Relaxed surfaces of HfTa5C4 (C2/m)

Miller indices refer to the conventional cell with roughly a = 13.8 Å, b = 3.1 Å, c = 6.3 Å, beta = 104.0°. A slab's termination, or an adsorbate's site, needn't be the most stable one. Unless it was free, the lattice is the bulk crystal's, which may come from another functional.

A (11-2) slab (16 C, 4 Hf and 20 Ta atoms), relaxed in r2SCAN:
40
Lattice="7.046 0 0 2.8717 8.3965 0 0 0 21.7409" pbc="T T F"
C 4.877 0.779 7.439
C 7.727 2.24 7.354
C 2.162 6.245 7.407
C 5.026 7.695 7.441
Hf 7.022 0.007 7.514
Ta 2.765 1.318 7.665
Ta 5.65 2.758 7.665
Ta 8.499 4.265 7.72
Ta 7.132 7.087 7.746
Ta 4.276 5.736 7.787
C 8.431 4.245 9.749
Ta 4.913 0.666 9.756
C 2.815 1.392 9.753
Hf 7.724 2.081 9.779
C 5.607 2.812 9.753
Ta 3.509 3.476 9.828
Ta 6.318 4.903 9.814
Ta 9.198 6.325 9.785
Ta 4.945 7.692 9.761
C 2.865 8.373 9.752
Ta 2.816 1.392 11.927
Ta 5.625 2.819 11.913
C 0.703 2.05 11.992
C 3.527 3.483 11.988
Hf 8.456 4.214 11.962
C 6.32 4.903 11.988
Ta 4.221 5.629 11.985
C 9.141 6.318 11.989
Ta 7.06 6.999 11.98
Ta 9.854 8.367 11.956
Ta 4.858 0.559 13.954
Ta 7.681 2.03 14.021
Ta 4.874 7.605 13.995
Ta 3.484 3.537 14.076
Ta 6.369 4.977 14.076
Hf 9.158 6.288 14.227
C 6.972 0.05 14.334
C 4.258 5.516 14.302
C 6.98 6.996 14.3
C 1.407 4.055 14.387

A (11-2) slab with H added as an adsorbate (16 C, 1 H, 4 Hf and 20 Ta atoms), relaxed in r2SCAN with the first 20 atoms held:
41
Lattice="7.046 0 0 2.8717 8.3965 0 0 0 21.7409" pbc="T T F"
C 7.727 2.24 6.104
C 4.877 0.779 6.189
C 2.162 6.245 6.157
C 5.026 7.695 6.191
Hf 7.022 0.007 6.264
Ta 2.765 1.318 6.415
Ta 5.65 2.758 6.415
Ta 8.499 4.265 6.47
Ta 4.276 5.736 6.537
Ta 7.132 7.087 6.496
Ta 4.913 0.666 8.506
C 2.815 1.392 8.503
Hf 7.724 2.081 8.529
C 5.607 2.812 8.503
C 8.431 4.245 8.499
Ta 9.198 6.325 8.535
Ta 4.945 7.692 8.511
C 2.865 8.373 8.502
Ta 3.509 3.476 8.578
Ta 6.318 4.903 8.564
Ta 2.822 1.378 10.677
C 0.701 2.047 10.743
Ta 5.627 2.828 10.664
C 3.526 3.47 10.746
Hf 8.459 4.21 10.712
C 6.319 4.899 10.737
Ta 4.213 5.623 10.739
C 9.136 6.316 10.75
Ta 7.052 6.992 10.723
Ta 9.836 8.365 10.708
Ta 4.855 7.588 12.711
Ta 4.836 0.589 12.809
Ta 7.689 2.024 12.761
Ta 6.381 4.977 12.821
Ta 3.513 3.492 12.851
C 4.261 5.497 13.046
Hf 9.153 6.28 12.982
C 6.977 7.003 13.039
C 6.965 0.05 13.085
C 1.413 4.04 13.133
H 4.192 2.052 13.932

A (11-2) slab with H added as an adsorbate (16 C, 1 H, 4 Hf and 20 Ta atoms), relaxed in r2SCAN with the first 20 atoms held:
41
Lattice="7.046 0 0 2.8717 8.3965 0 0 0 21.7409" pbc="T T F"
C 7.727 2.24 6.104
C 4.877 0.779 6.189
C 2.162 6.245 6.157
C 5.026 7.695 6.191
Hf 7.022 0.007 6.264
Ta 2.765 1.318 6.415
Ta 5.65 2.758 6.415
Ta 8.499 4.265 6.47
Ta 4.276 5.736 6.537
Ta 7.132 7.087 6.496
Ta 4.913 0.666 8.506
C 2.815 1.392 8.503
Hf 7.724 2.081 8.529
C 5.607 2.812 8.503
C 8.431 4.245 8.499
Ta 9.198 6.325 8.535
Ta 4.945 7.692 8.511
C 2.865 8.373 8.502
Ta 3.509 3.476 8.578
Ta 6.318 4.903 8.564
Ta 2.807 1.386 10.665
C 0.704 2.047 10.739
Ta 5.628 2.813 10.665
C 3.529 3.477 10.738
Hf 8.457 4.212 10.71
C 6.32 4.897 10.741
Ta 4.224 5.628 10.739
C 9.143 6.314 10.745
Ta 7.06 6.997 10.729
Ta 9.862 8.361 10.705
Ta 4.89 0.552 12.726
H 2.635 1.354 12.824
Ta 7.669 2.029 12.769
Ta 3.483 3.527 12.825
Ta 6.377 4.969 12.828
Ta 4.871 7.576 12.754
Hf 9.159 6.273 12.983
C 6.98 0.035 13.092
C 1.403 4.044 13.147
C 4.262 5.497 13.059
C 6.985 6.994 13.057
